Relaxed structures: CuIn3Sb2Te2

A uniaxial stress strained CuIn3Sb2Te2 along [100]. Positive strain is tensile. Indices refer to the conventional cell of the ordered crystal (P-4m2). The atoms and the rest of the lattice relaxed, so that the only stress is the imposed one.

CuIn3Sb2Te2 (P-4m2), relaxed in BEEF-vdW (VASP):
{"group": "P-4m2", "cell": {"a": 4.642, "c": 12.925}, "sites": [["Cu", "1a", 0, 0, 0], ["In", "1d", 0, 0, 0.5], ["In", "2f", 0.5, 0.5, 0.2376], ["Sb", "2g", 0, 0.5, 0.3684], ["Te", "2g", 0, 0.5, 0.8978]]}

CuIn3Sb2Te2 (P-4m2), relaxed in LDA (Quantum ESPRESSO):
{"group": "P-4m2", "cell": {"a": 4.468, "c": 12.459}, "sites": [["Cu", "1a", 0, 0, 0], ["In", "1d", 0, 0, 0.5], ["In", "2f", 0.5, 0.5, 0.237], ["Sb", "2g", 0, 0.5, 0.3681], ["Te", "2g", 0, 0.5, 0.8998]]}

CuIn3Sb2Te2 (P-4m2), relaxed in HISS (our DFT code):
{"group": "P-4m2", "cell": {"a": 4.518, "c": 12.658}, "sites": [["Cu", "1a", 0, 0, 0], ["In", "1d", 0, 0, 0.5], ["In", "2f", 0.5, 0.5, 0.2396], ["Sb", "2g", 0, 0.5, 0.3695], ["Te", "2g", 0, 0.5, 0.8934]]}

CuIn3Sb2Te2 (P-4m2), relaxed in rev-vdW-DF2 (CP2K):
{"group": "P-4m2", "cell": {"a": 4.609, "c": 12.816}, "sites": [["Cu", "1a", 0, 0, 0], ["In", "1d", 0, 0, 0.5], ["In", "2f", 0.5, 0.5, 0.2371], ["Sb", "2g", 0, 0.5, 0.3681], ["Te", "2g", 0, 0.5, 0.8991]]}

CuIn3Sb2Te2 (P-4m2), -1% uniaxial strain along [100], relaxed in r2SCAN (our DFT code):
{"group": "Pmm2", "cell": {"a": 4.501, "b": 4.546, "c": 12.76}, "sites": [["Cu", "1a", 0, 0, 0.9995], ["In", "1a", 0, 0, 0.4996], ["In", "1d", 0.5, 0.5, 0.2373], ["In", "1d", 0.5, 0.5, 0.7619], ["Sb", "1b", 0, 0.5, 0.369], ["Sb", "1c", 0.5, 0, 0.6319], ["Te", "1b", 0, 0.5, 0.898], ["Te", "1c", 0.5, 0, 0.1028]]}

CuIn3Sb2Te2 (P-4m2), -1% uniaxial strain along [100], relaxed in PBEsol (our DFT code):
{"group": "Pmm2", "cell": {"a": 4.472, "b": 4.522, "c": 12.657}, "sites": [["Cu", "1a", 0, 0, 0.9993], ["In", "1a", 0, 0, 0.4995], ["In", "1d", 0.5, 0.5, 0.236], ["In", "1d", 0.5, 0.5, 0.763], ["Sb", "1b", 0, 0.5, 0.3685], ["Sb", "1c", 0.5, 0, 0.6327], ["Te", "1b", 0, 0.5, 0.9005], ["Te", "1c", 0.5, 0, 0.1005]]}

CuIn3Sb2Te2 (P-4m2), -1% uniaxial strain along [100], relaxed in BEEF-vdW (VASP):
{"group": "Pmm2", "cell": {"a": 4.596, "b": 4.645, "c": 12.992}, "sites": [["Cu", "1a", 0, 0, 0.9994], ["In", "1a", 0, 0, 0.4996], ["In", "1d", 0.5, 0.5, 0.2373], ["In", "1d", 0.5, 0.5, 0.7619], ["Sb", "1b", 0, 0.5, 0.369], ["Sb", "1c", 0.5, 0, 0.632], ["Te", "1b", 0, 0.5, 0.898], ["Te", "1c", 0.5, 0, 0.1028]]}

CuIn3Sb2Te2 (P-4m2), -1% uniaxial strain along [100], relaxed in HISS (our DFT code):
{"group": "Pmm2", "cell": {"a": 4.473, "b": 4.519, "c": 12.724}, "sites": [["Cu", "1a", 0, 0, 0.9995], ["In", "1a", 0, 0, 0.4996], ["In", "1d", 0.5, 0.5, 0.2393], ["In", "1d", 0.5, 0.5, 0.7599], ["Sb", "1b", 0, 0.5, 0.37], ["Sb", "1c", 0.5, 0, 0.6309], ["Te", "1b", 0, 0.5, 0.8936], ["Te", "1c", 0.5, 0, 0.1072]]}

CuIn3Sb2Te2 (P-4m2), -1% uniaxial strain along [100], relaxed in rev-vdW-DF2 (CP2K):
{"group": "Pmm2", "cell": {"a": 4.563, "b": 4.617, "c": 12.877}, "sites": [["Cu", "1a", 0, 0, 0.9971], ["In", "1a", 0, 0, 0.5002], ["In", "1d", 0.5, 0.5, 0.237], ["In", "1d", 0.5, 0.5, 0.7625], ["Sb", "1b", 0, 0.5, 0.3694], ["Sb", "1c", 0.5, 0, 0.633], ["Te", "1b", 0, 0.5, 0.8993], ["Te", "1c", 0.5, 0, 0.1015]]}

CuIn3Sb2Te2 (P-4m2), -2% uniaxial strain along [100], relaxed in r2SCAN (our DFT code):
{"group": "Pmm2", "cell": {"a": 4.455, "b": 4.547, "c": 12.831}, "sites": [["Cu", "1a", 0, 0, 0.999], ["In", "1a", 0, 0, 0.4992], ["In", "1d", 0.5, 0.5, 0.2371], ["In", "1d", 0.5, 0.5, 0.7614], ["Sb", "1b", 0, 0.5, 0.3695], ["Sb", "1c", 0.5, 0, 0.6323], ["Te", "1b", 0, 0.5, 0.8981], ["Te", "1c", 0.5, 0, 0.1034]]}

CuIn3Sb2Te2 (P-4m2), -2% uniaxial strain along [100], relaxed in PBEsol (our DFT code):
{"group": "Pmm2", "cell": {"a": 4.427, "b": 4.522, "c": 12.73}, "sites": [["Cu", "1a", 0, 0, 0.9987], ["In", "1a", 0, 0, 0.4991], ["In", "1d", 0.5, 0.5, 0.2357], ["In", "1d", 0.5, 0.5, 0.7625], ["Sb", "1b", 0, 0.5, 0.3691], ["Sb", "1c", 0.5, 0, 0.633], ["Te", "1b", 0, 0.5, 0.9006], ["Te", "1c", 0.5, 0, 0.1012]]}

CuIn3Sb2Te2 (P-4m2), -2% uniaxial strain along [100], relaxed in BEEF-vdW (VASP):
{"group": "Pmm2", "cell": {"a": 4.549, "b": 4.646, "c": 13.063}, "sites": [["Cu", "1a", 0, 0, 0.9988], ["In", "1a", 0, 0, 0.4992], ["In", "1d", 0.5, 0.5, 0.237], ["In", "1d", 0.5, 0.5, 0.7614], ["Sb", "1b", 0, 0.5, 0.3695], ["Sb", "1c", 0.5, 0, 0.6324], ["Te", "1b", 0, 0.5, 0.8982], ["Te", "1c", 0.5, 0, 0.1035]]}

CuIn3Sb2Te2 (P-4m2), -2% uniaxial strain along [100], relaxed in HISS (our DFT code):
{"group": "Pmm2", "cell": {"a": 4.428, "b": 4.519, "c": 12.792}, "sites": [["Cu", "1a", 0, 0, 0.9989], ["In", "1a", 0, 0, 0.4992], ["In", "1d", 0.5, 0.5, 0.239], ["In", "1d", 0.5, 0.5, 0.7595], ["Sb", "1b", 0, 0.5, 0.3706], ["Sb", "1c", 0.5, 0, 0.6313], ["Te", "1b", 0, 0.5, 0.8938], ["Te", "1c", 0.5, 0, 0.1078]]}

CuIn3Sb2Te2 (P-4m2), -3% uniaxial strain along [100], relaxed in r2SCAN (our DFT code):
{"group": "Pmm2", "cell": {"a": 4.41, "b": 4.549, "c": 12.904}, "sites": [["Cu", "1a", 0, 0, 0.9983], ["In", "1a", 0, 0, 0.4988], ["In", "1d", 0.5, 0.5, 0.2367], ["In", "1d", 0.5, 0.5, 0.7608], ["Sb", "1b", 0, 0.5, 0.3701], ["Sb", "1c", 0.5, 0, 0.6327], ["Te", "1b", 0, 0.5, 0.8984], ["Te", "1c", 0.5, 0, 0.1041]]}

CuIn3Sb2Te2 (P-4m2), -3% uniaxial strain along [100], relaxed in PBEsol (our DFT code):
{"group": "Pmm2", "cell": {"a": 4.382, "b": 4.525, "c": 12.801}, "sites": [["Cu", "1a", 0, 0, 0.998], ["In", "1a", 0, 0, 0.4987], ["In", "1d", 0.5, 0.5, 0.2354], ["In", "1d", 0.5, 0.5, 0.7619], ["Sb", "1b", 0, 0.5, 0.3697], ["Sb", "1c", 0.5, 0, 0.6335], ["Te", "1b", 0, 0.5, 0.9009], ["Te", "1c", 0.5, 0, 0.1019]]}

CuIn3Sb2Te2 (P-4m2), -3% uniaxial strain along [100], relaxed in BEEF-vdW (VASP):
{"group": "Pmm2", "cell": {"a": 4.503, "b": 4.647, "c": 13.134}, "sites": [["Cu", "1a", 0, 0, 0.9982], ["In", "1a", 0, 0, 0.4988], ["In", "1d", 0.5, 0.5, 0.2367], ["In", "1d", 0.5, 0.5, 0.7609], ["Sb", "1b", 0, 0.5, 0.3701], ["Sb", "1c", 0.5, 0, 0.6328], ["Te", "1b", 0, 0.5, 0.8983], ["Te", "1c", 0.5, 0, 0.1041]]}

CuIn3Sb2Te2 (P-4m2), -3% uniaxial strain along [100], relaxed in LDA (Quantum ESPRESSO):
{"group": "Pmm2", "cell": {"a": 4.334, "b": 4.479, "c": 12.673}, "sites": [["Cu", "1a", 0, 0, 0.9977], ["In", "1a", 0, 0, 0.4986], ["In", "1d", 0.5, 0.5, 0.2359], ["In", "1d", 0.5, 0.5, 0.7613], ["Sb", "1b", 0, 0.5, 0.3701], ["Sb", "1c", 0.5, 0, 0.6333], ["Te", "1b", 0, 0.5, 0.9006], ["Te", "1c", 0.5, 0, 0.1025]]}

CuIn3Sb2Te2 (P-4m2), -3% uniaxial strain along [100], relaxed in HISS (our DFT code):
{"group": "Pmm2", "cell": {"a": 4.383, "b": 4.521, "c": 12.858}, "sites": [["Cu", "1a", 0, 0, 0.9982], ["In", "1a", 0, 0, 0.4988], ["In", "1d", 0.5, 0.5, 0.2387], ["In", "1d", 0.5, 0.5, 0.759], ["Sb", "1b", 0, 0.5, 0.3711], ["Sb", "1c", 0.5, 0, 0.6317], ["Te", "1b", 0, 0.5, 0.8941], ["Te", "1c", 0.5, 0, 0.1084]]}

CuIn3Sb2Te2 (P-4m2), -3% uniaxial strain along [100], other dimensions held, relaxed in r2SCAN (our DFT code):
{"group": "Pmm2", "cell": {"a": 4.41, "b": 4.546, "c": 12.687}, "sites": [["Cu", "1a", 0, 0, 0.9982], ["In", "1a", 0, 0, 0.4987], ["In", "1d", 0.5, 0.5, 0.2364], ["In", "1d", 0.5, 0.5, 0.7612], ["Sb", "1b", 0, 0.5, 0.3699], ["Sb", "1c", 0.5, 0, 0.633], ["Te", "1b", 0, 0.5, 0.8991], ["Te", "1c", 0.5, 0, 0.1034]]}

CuIn3Sb2Te2 (P-4m2), -3% uniaxial strain along [100], other dimensions held, relaxed in PBEsol (our DFT code):
{"group": "Pmm2", "cell": {"a": 4.382, "b": 4.517, "c": 12.589}, "sites": [["Cu", "1a", 0, 0, 0.998], ["In", "1a", 0, 0, 0.4987], ["In", "1d", 0.5, 0.5, 0.2351], ["In", "1d", 0.5, 0.5, 0.7623], ["Sb", "1b", 0, 0.5, 0.3695], ["Sb", "1c", 0.5, 0, 0.6337], ["Te", "1b", 0, 0.5, 0.9015], ["Te", "1c", 0.5, 0, 0.1013]]}

CuIn3Sb2Te2 (P-4m2), -3% uniaxial strain along [100], other dimensions held, relaxed in BEEF-vdW (VASP):
{"group": "Pmm2", "cell": {"a": 4.503, "b": 4.642, "c": 12.925}, "sites": [["Cu", "1a", 0, 0, 0.9981], ["In", "1a", 0, 0, 0.4988], ["In", "1d", 0.5, 0.5, 0.2363], ["In", "1d", 0.5, 0.5, 0.7613], ["Sb", "1b", 0, 0.5, 0.3699], ["Sb", "1c", 0.5, 0, 0.6331], ["Te", "1b", 0, 0.5, 0.8991], ["Te", "1c", 0.5, 0, 0.1034]]}

CuIn3Sb2Te2 (P-4m2), -3% uniaxial strain along [100], other dimensions held, relaxed in HISS (our DFT code):
{"group": "Pmm2", "cell": {"a": 4.383, "b": 4.518, "c": 12.655}, "sites": [["Cu", "1a", 0, 0, 0.9982], ["In", "1a", 0, 0, 0.4987], ["In", "1d", 0.5, 0.5, 0.2382], ["In", "1d", 0.5, 0.5, 0.7595], ["Sb", "1b", 0, 0.5, 0.3709], ["Sb", "1c", 0.5, 0, 0.632], ["Te", "1b", 0, 0.5, 0.8951], ["Te", "1c", 0.5, 0, 0.1075]]}

CuIn3Sb2Te2 (P-4m2), -3% uniaxial strain along [100], other dimensions held, relaxed in rev-vdW-DF2 (CP2K):
{"group": "Pmm2", "cell": {"a": 4.471, "b": 4.609, "c": 12.816}, "sites": [["Cu", "1a", 0, 0, 0.9966], ["In", "1a", 0, 0, 0.4991], ["In", "1d", 0.5, 0.5, 0.2359], ["In", "1d", 0.5, 0.5, 0.7617], ["Sb", "1b", 0, 0.5, 0.3702], ["Sb", "1c", 0.5, 0, 0.6337], ["Te", "1b", 0, 0.5, 0.9005], ["Te", "1c", 0.5, 0, 0.1024]]}
